Relaxed surfaces of SrRu3O9 (P21/m)

Miller indices refer to the conventional cell with roughly a = 5.5 Å, b = 7.5 Å, c = 8.0 Å, beta = 93.9°. A slab's termination, or an adsorbate's site, needn't be the most stable one. Unless it was free, the lattice is the bulk crystal's, which may come from another functional.

A (021) slab (72 O, 24 Ru and 8 Sr atoms), relaxed in r2SCAN:
104
Lattice="5.4444 0 0 1.0984 17.3823 0 0 0 28.733" pbc="T T F"
O 2.863 7.608 7.142
O 2.817 14.952 7.488
O 5.596 14.055 8.119
O 5.039 16.605 8.156
O 3.864 5.274 8.454
Ru 2.682 6.623 8.502
O 2.305 1.907 8.647
O 3.562 10.215 8.734
Ru 3.912 15.415 8.696
O 0.903 6.329 8.832
Sr 0.089 0.818 9.005
Sr 5.405 8.749 9.447
O 2.01 12.326 9.369
O 4.55 3.063 9.629
Ru 5.419 4.711 9.626
Ru 5.886 13.304 9.682
O 2.835 16.469 9.779
O 3.239 7.512 9.973
O 4.105 14.147 9.965
O 1.604 4.048 10.064
Ru 3.13 11.073 10.229
O 5.049 11.778 10.19
Ru 2.751 2.496 10.281
O 1.715 9.832 10.69
O 3.643 0.85 10.78
O 1.178 14.34 10.914
O 1.283 1.461 11.081
O 4.765 5.469 11.098
O 4.083 9.685 11.308
O 0.951 7.565 11.585
Ru 3.283 17.162 11.671
Ru 2.645 8.435 11.805
O 2.816 12.032 11.984
O 4.448 15.768 11.97
O 3.206 3.253 12.071
O 1.587 16.598 12.255
Sr 5.889 10.992 12.523
O 3.827 7.318 12.624
O 1.541 5.278 12.817
Ru 5.442 6.321 12.776
Ru 5.982 15.009 12.752
Sr 4.948 1.529 12.86
O 5.008 13.349 12.967
O 2.654 0.555 13.322
O 2.129 9.332 13.336
O 2.116 14.24 13.377
Ru 3.253 12.802 13.625
Ru 2.734 4.104 13.66
O 4.4 5.012 13.758
O 1.263 2.829 14.034
O 4.15 11.122 14.216
O 0.542 7.184 14.335
O 5.435 15.699 14.391
O 1.827 11.762 14.51
O 3.616 2.673 14.692
O 0.479 0.49 14.969
Ru 2.145 1.398 15.066
Ru 2.724 10.082 15.1
O 3.861 8.644 15.348
O 2.225 4.947 15.404
O 3.848 13.552 15.389
O 0.969 9.535 15.758
O 3.338 0.223 15.909
Sr 5.375 3.973 15.867
Ru 5.979 16.563 15.95
Ru 5.44 7.875 15.973
O 2.15 15.565 16.101
Sr 5.532 11.892 16.202
O 4.39 6.286 16.471
O 1.673 2.248 16.655
O 3.161 10.852 16.741
O 1.529 7.116 16.756
Ru 3.332 14.448 16.921
Ru 2.694 5.722 17.055
O 5.026 15.318 17.141
O 1.894 13.198 17.417
O 0.113 0.032 17.628
O 3.595 4.041 17.645
O 4.799 8.545 17.811
O 1.235 4.651 17.946
O 4.262 13.051 18.036
Ru 2.128 3.006 18.446
O 0.928 11.105 18.536
Ru 2.847 11.81 18.496
O 3.274 1.453 18.662
O 1.872 8.736 18.762
O 2.738 15.372 18.753
O 3.142 6.414 18.947
Ru 5.535 9.579 19.044
Ru 4.904 0.79 19.1
O 0.328 2.439 19.097
Sr 6.017 14.135 19.278
O 3.967 10.558 19.357
Sr 4.79 4.684 19.721
O 5.074 16.555 19.893
Ru 2.065 7.468 20.032
O 2.414 12.668 19.992
O 2.574 3.594 20.079
Ru 3.295 16.26 20.223
O 1.015 0.227 20.271
O 0.938 6.277 20.571
O 5.825 8.827 20.607
O 3.16 7.931 21.239
O 3.114 15.275 21.583

A (021) slab (72 O, 24 Ru and 8 Sr atoms, net moment 2.3 μB), relaxed in r2SCAN with the first 40 atoms held:
104
Lattice="5.4444 0 0 1.0984 17.3823 0 0 0 28.6791" pbc="T T F"
O 3.193 3.265 12.146
O 2.822 12.072 12.091
O 4.422 15.769 12.092
O 1.56 16.635 12.376
O 3.873 7.312 12.591
Sr 5.953 11.094 12.552
Ru 5.444 6.31 12.758
Ru 5.994 15.001 12.758
O 1.572 5.308 12.926
Sr 4.936 1.526 12.965
O 4.983 13.367 13.141
O 2.622 0.549 13.425
O 2.251 9.355 13.371
O 2.121 14.234 13.424
Ru 2.733 4.135 13.767
O 4.433 4.974 13.774
Ru 3.282 12.838 13.792
O 1.28 2.827 14.103
O 4.164 11.143 14.279
O 5.823 7.17 14.4
O 5.615 15.719 14.466
O 1.829 11.746 14.587
O 3.615 2.68 14.764
O 0.462 0.532 15.092
Ru 2.162 1.371 15.1
Ru 2.711 10.05 15.074
O 2.273 4.958 15.441
O 3.873 8.655 15.442
O 3.742 13.534 15.496
O 1.011 9.521 15.725
O 3.324 0.199 15.941
Sr 5.403 3.98 15.902
Ru 5.444 7.888 16.108
Ru 5.994 16.579 16.108
Sr 5.485 11.795 16.314
O 2.121 15.576 16.275
O 4.433 6.254 16.491
O 1.702 2.241 16.721
O 1.572 7.12 16.774
O 3.172 10.817 16.775
O 3.073 7.585 7.266
O 2.773 15.081 7.539
O 0.495 4.291 7.897
O 5.569 14.151 8.166
O 4.988 16.72 8.232
Ru 2.697 6.632 8.623
O 3.624 5.143 8.72
Ru 3.9 15.475 8.745
O 2.335 1.982 8.767
O 3.536 10.324 8.796
Sr 0.099 0.874 9.05
O 0.933 6.56 8.99
Sr 5.407 8.854 9.438
Ru 5.471 4.59 9.495
O 2.012 12.399 9.461
Ru 5.871 13.371 9.718
O 4.615 2.982 9.91
O 2.806 16.496 9.883
O 3.306 7.622 10.026
O 4.105 14.201 10.022
O 5.053 11.84 10.236
O 1.66 4.054 10.263
Ru 3.135 11.149 10.315
Ru 2.744 2.503 10.409
O 1.734 9.88 10.75
O 3.63 0.837 10.893
O 1.172 14.385 10.978
O 5.05 5.43 11.058
O 1.275 1.44 11.185
O 4.109 9.761 11.349
O 0.99 7.618 11.67
Ru 3.262 17.155 11.734
Ru 2.684 8.458 11.801
Ru 2.729 5.718 17.082
Ru 3.294 14.418 17.058
O 4.978 15.304 17.243
O 1.795 13.172 17.487
O 3.649 4.044 17.693
O 0.094 0.009 17.774
O 4.846 8.52 17.863
O 1.273 4.669 18.002
O 4.164 12.993 18.157
Ru 2.185 3.001 18.494
O 0.983 10.776 18.472
Ru 2.682 11.738 18.505
O 3.311 1.465 18.743
O 3.299 6.391 18.945
O 2.728 15.321 18.898
Ru 4.923 0.801 19.248
O 0.392 2.432 19.208
Ru 5.348 9.492 19.292
Sr 5.948 14.159 19.336
O 3.888 10.558 19.443
Sr 4.921 4.649 19.736
O 1.565 8.549 19.684
O 2.192 12.534 20.038
O 5.06 16.573 20.032
O 2.668 3.648 20.118
Ru 2.834 7.489 20.317
O 1.016 0.206 20.415
Ru 3.289 16.232 20.359
O 4.466 8.231 20.6
O 2.321 6.513 21.609
O 3.139 15.241 21.72

A (001) slab (36 O, 12 Ru and 4 Sr atoms, net moment 1.8 μB), relaxed in r2SCAN with the first 26 atoms held:
52
Lattice="5.4444 0 0 0 7.4055 0 0 0 31.1259" pbc="T T F"
Sr 4.305 1.851 12.125
O 0.182 3.97 12.402
O 0.182 7.138 12.402
O 2.517 0.268 12.817
O 2.517 3.435 12.817
Sr 3.838 5.554 13.094
O 0.604 1.851 14.047
Ru 1.064 0.014 14.144
Ru 1.064 3.689 14.144
O 1.524 5.554 14.175
O 4.808 4.053 14.9
O 4.808 7.056 14.9
O 2.225 0.276 15.563
O 2.225 3.427 15.563
Ru 3.797 0 16.541
O 4.175 1.851 16.463
Ru 3.797 3.703 16.541
O 3.418 5.554 16.619
O 5.369 3.978 17.519
O 5.369 7.13 17.519
O 2.786 0.35 18.182
O 2.786 3.353 18.182
O 0.625 1.851 18.907
Ru 1.086 3.717 18.938
Ru 1.086 7.391 18.938
O 1.546 5.554 19.035
O 4.127 0.458 7.296
O 4.122 3.259 7.289
Ru 4.334 3.975 8.77
Ru 4.336 7.136 8.772
O 3.384 5.556 9.021
O 0.502 4.049 9.556
O 0.504 7.056 9.558
O 3.301 0.451 10.165
O 3.298 3.251 10.16
O 1.154 1.851 10.987
Ru 1.644 3.72 11.106
Ru 1.644 7.387 11.105
O 2.098 5.554 11.21
Sr 3.735 1.864 19.964
O 5.005 7.099 20.236
O 5.09 3.969 20.263
O 1.935 0.249 20.686
O 1.96 3.429 20.669
Sr 3.25 5.507 20.972
Ru 0.356 7.3 21.934
O 0.057 1.784 21.968
Ru 0.534 3.594 22.115
O 1.082 5.612 22.165
O 4.484 4.106 22.773
O 4.327 6.941 22.824
O 1.798 3.319 23.214

A (11-1) slab (108 O, 36 Ru and 12 Sr atoms), relaxed in r2SCAN:
156
Lattice="9.1915 0 0 3.3922 17.5934 0 0 0 27.1628" pbc="T T F"
O 4.502 14.843 7.325
O 6.992 5.675 7.637
O 10.104 11.914 7.593
O 4.943 0.887 7.952
O 3.852 3.631 8.2
O 2.644 9.571 8.378
O 7.26 10.057 8.419
O 5.124 8.294 8.488
O 0.657 1.243 8.637
O 11.814 16.468 8.613
O 5.335 12.677 8.696
Ru 10.864 10.984 8.839
Sr 7.763 12.424 8.807
O 8.121 3.715 8.924
Ru 5.14 14.69 8.853
Ru 4.518 2.153 8.952
Sr 1.418 3.508 8.984
Ru 7.935 5.668 9.051
O 9.76 5.844 9.197
O 6.934 14.753 9.155
O 7.663 7.521 9.344
O 2.906 6.97 9.374
O 9.195 15.862 9.388
O 5.006 16.44 9.462
Ru 6.627 8.978 9.622
Ru 3.786 8.589 9.673
O 2.793 12.107 9.687
Ru 3.46 17.568 9.666
O 4.943 10.19 10.035
O 9.464 10.833 9.971
O 3.092 1.963 10.078
O 5.686 2.947 10.088
Sr 4.667 5.318 10.15
Sr 11.027 14.435 10.144
O 7.789 1.269 10.245
Ru 4.717 12.06 10.422
O 4.301 14.062 10.41
O 7.117 5.14 10.601
Ru 7.584 3.002 10.651
O 9.825 8.251 10.729
Ru 8.039 15.631 10.672
Ru 1.604 6.657 10.767
O 5.196 7.783 10.835
O 8.76 13.707 10.817
O 7.011 17.084 10.856
O 2.402 4.828 10.971
O 6.486 12.243 10.99
O 7.389 9.527 11.144
O 11.756 16.569 11.117
O 9.383 3.325 11.194
O 1.146 0.662 11.251
Ru 9.318 9.826 11.718
Ru 2.847 0.967 11.823
O 2.842 7.418 11.986
O 11.129 10.122 12.024
O 3.977 11.941 12.148
O 6.904 14.73 12.075
O 9.199 16.216 12.09
O 9.722 5.9 12.186
O 4.729 1.304 12.338
O 6.886 3.114 12.414
O 8.643 11.384 12.448
Ru 7.72 12.985 12.356
Ru 1.367 4.1 12.519
O 4.948 5.695 12.636
O 11.288 14.523 12.624
O 2.354 2.558 12.687
Ru 4.691 7.67 12.767
Ru 10.993 16.475 12.796
Sr 7.441 5.494 13.047
Sr 4.578 14.355 12.972
O 4.261 9.413 13.077
O 7.164 0.626 13.249
O 6.472 7.78 13.339
O 8.971 8.836 13.292
Ru 3.109 10.841 13.526
O 3.566 16.582 13.518
O 6.043 17.589 13.457
Ru 5.894 1.915 13.632
O 8.829 13.767 13.64
O 6.353 12.76 13.701
O 2.531 4.976 13.819
O 9.224 3.92 13.866
O 11.031 12.13 13.909
O 4.743 3.343 14.081
Sr 1.563 7.261 14.111
Sr 7.818 15.993 14.186
Ru 4.313 5.086 14.391
Ru 10.594 13.874 14.363
O 4.055 7.061 14.522
O 6.649 10.197 14.471
O 10.299 15.826 14.534
Ru 7.637 8.655 14.639
O 0.361 1.372 14.71
O 2.117 9.642 14.745
O 4.274 11.452 14.819
Ru 4.675 17.364 14.802
O 5.026 0.815 15.01
O 8.473 6.856 14.972
O 7.066 2.634 15.134
O 3.196 14.133 15.068
O 5.492 15.619 15.083
O 6.161 5.338 15.172
Ru 6.156 11.788 15.335
Ru 8.877 2.93 15.44
O 7.857 12.094 15.908
O 1.614 3.228 16.014
O 8.812 9.431 15.964
O 9.831 13.78 16.041
O 2.517 0.513 16.168
O 6.601 7.928 16.187
O 3.807 4.973 16.322
O 5.384 13.265 16.302
O 3.635 16.642 16.341
O 8.37 4.504 16.429
Ru 7.4 6.099 16.391
Ru 10.611 9.754 16.507
Ru 4.357 14.719 16.486
O 1.886 7.616 16.557
Ru 4.286 0.696 16.736
O 8.095 16.287 16.748
O 10.406 11.487 16.913
Sr 4.336 7.438 17.008
Sr 10.561 15.914 17.014
O 4.061 2.566 17.122
O 3.318 9.81 17.07
O 5.912 10.793 17.08
O 8.731 1.923 17.187
O 6.211 0.649 17.47
Ru 2.376 3.778 17.536
Ru 5.218 4.167 17.484
Ru 8.936 12.781 17.492
O 7.39 13.909 17.696
O 1.34 5.235 17.813
O 6.098 5.786 17.784
O 3.201 14.487 17.77
O 8.435 6.912 17.961
O 5.462 15.597 18.003
Ru 10.26 7.088 18.107
O 10.074 9.041 18.234
Sr 7.586 9.248 18.174
Ru 4.485 10.603 18.206
Ru 7.331 1.772 18.319
Ru 7.256 15.66 18.305
Sr 1.24 0.331 18.351
O 3.669 0.079 18.462
O 8.346 11.513 18.521
O 9.773 13.882 18.545
O 1.744 2.699 18.74
O 3.879 4.462 18.67
O 6.36 3.185 18.779
O 5.151 9.125 18.958
O 4.061 11.87 19.206
O 2.013 7.08 19.519
O 8.091 0.841 19.565
O 7.894 15.506 19.833

A (010) slab (72 O, 24 Ru and 8 Sr atoms, net moment 1.5 μB), relaxed in r2SCAN:
104
Lattice="5.4444 0 0 1.0984 15.7259 0 0 0 30.211" pbc="T T F"
O 2.744 10.457 7.638
Sr 1.108 12.406 7.661
O 3.316 13.438 7.722
O 1.639 15.633 7.781
O 4.92 6.34 9.043
O 3.903 1.046 9.108
O 5.511 14.088 9.14
O 4.163 3.78 9.235
O 4.366 8.818 9.216
O 4.718 11.57 9.154
Ru 3.244 10.27 9.319
Ru 1.142 15.722 9.421
Ru 3.801 13.356 9.454
O 1.094 1.692 9.718
Ru 2.804 2.42 9.661
Ru 3.32 5.451 9.692
O 1.469 9.375 9.651
O 2.339 11.986 9.739
O 1.901 4.163 9.756
O 2.059 6.829 9.766
Ru 5.903 7.789 9.752
O 2.658 14.734 9.991
O 5.048 0.023 11.321
O 3.61 10.192 11.321
Sr 6.01 11.233 11.308
O 3.306 2.335 11.403
Sr 5.561 3.462 11.351
O 3.884 5.421 11.422
O 4.303 13.163 11.356
O 5.461 7.72 11.453
O 1.066 1.63 12.857
O 1.519 9.483 12.886
O 2.355 11.989 12.918
O 2.646 14.715 12.871
O 1.845 4.139 12.995
O 2.099 6.881 12.95
Ru 3.816 13.316 13.13
Ru 6.533 15.715 13.12
Ru 3.257 10.247 13.158
Ru 3.276 5.468 13.347
Ru 2.715 2.397 13.366
Ru 0.572 7.863 13.428
O 3.892 0.987 13.541
O 4.184 3.718 13.537
O 4.424 8.852 13.535
O 4.695 11.574 13.454
O 5.509 14.106 13.554
O 4.96 6.247 13.686
O 0.483 0.088 15.049
Sr 1.04 12.259 15.048
O 2.225 2.51 15.146
O 2.778 5.501 15.143
O 2.774 10.373 15.065
O 3.327 13.364 15.068
Sr 0.491 4.396 15.163
O 1.032 7.951 15.163
O 5.509 14.11 16.525
O 3.875 0.989 16.676
O 4.96 6.243 16.657
O 4.441 8.85 16.67
O 4.733 11.581 16.675
Ru 0.022 0 16.783
O 4.146 3.711 16.757
Ru 3.265 10.26 16.845
Ru 3.825 13.331 16.864
Ru 2.708 2.384 17.053
Ru 3.267 5.453 17.081
Ru 5.984 7.852 17.091
O 2.394 12.002 17.216
O 0.969 1.62 17.325
O 1.806 4.126 17.293
O 2.097 6.853 17.34
O 2.648 14.744 17.261
O 1.615 9.493 17.354
O 3.856 10.198 18.808
O 4.433 13.283 18.789
O 6.011 15.583 18.758
O 3.06 2.329 18.89
Sr 5.461 3.37 18.903
O 3.754 5.3 18.855
O 5.597 7.886 18.89
Sr 6.11 11.325 18.86
O 2.109 6.871 20.22
O 2.608 14.692 20.445
O 1.79 4.123 20.472
O 1.643 9.555 20.493
O 2.451 12.026 20.455
Ru 3.87 13.314 20.519
Ru 6.452 15.652 20.459
O 0.92 1.512 20.56
Ru 3.353 10.283 20.55
Ru 3.252 5.493 20.757
Ru 0.593 7.859 20.79
Ru 2.695 2.407 20.892
O 3.817 0.955 20.995
O 4.712 11.643 20.976
O 4.169 3.707 21.057
O 4.961 6.225 21.071
O 4.452 8.909 21.103
O 5.469 14.203 21.169
O 1.09 7.77 22.43
Sr 0.559 4.543 22.55
O 2.766 5.575 22.489
O 2.195 2.594 22.573
